Relaxed structures from a DFT study of gaseous TeI3; name: tellurium triiodide

They can include metastable forms and fragments. An ion may have rearranged or come apart. Learned potentials proposed many of the starting structures.

The neutral form of TeI3 (3 I and 1 Te atoms, doublet), relaxed in ωB97X-D3(BJ):
4
pbc="F F F"
Te 0.44 -0.472 -0.199
I -0.88 -2.02 1.668
I -1.707 0.809 -1.01
I 2.146 1.684 -0.459

The cation of TeI3 (3 I and 1 Te atoms, charge +1, singlet), relaxed in ωB97X-D3(BJ):
4
pbc="F F F"
Te 0.615 0.65 -0.105
I 0.137 -0.172 2.324
I 1.056 -1.63 -1.291
I -1.808 1.152 -0.928

The anion of TeI3 (3 I and 1 Te atoms, charge -1, singlet), relaxed in ωB97X-D3(BJ):
4
pbc="F F F"
Te -0.595 -0.071 0.173
I 0.192 -1.346 2.646
I -1.54 1.189 -2.251
I 1.943 0.228 -0.568
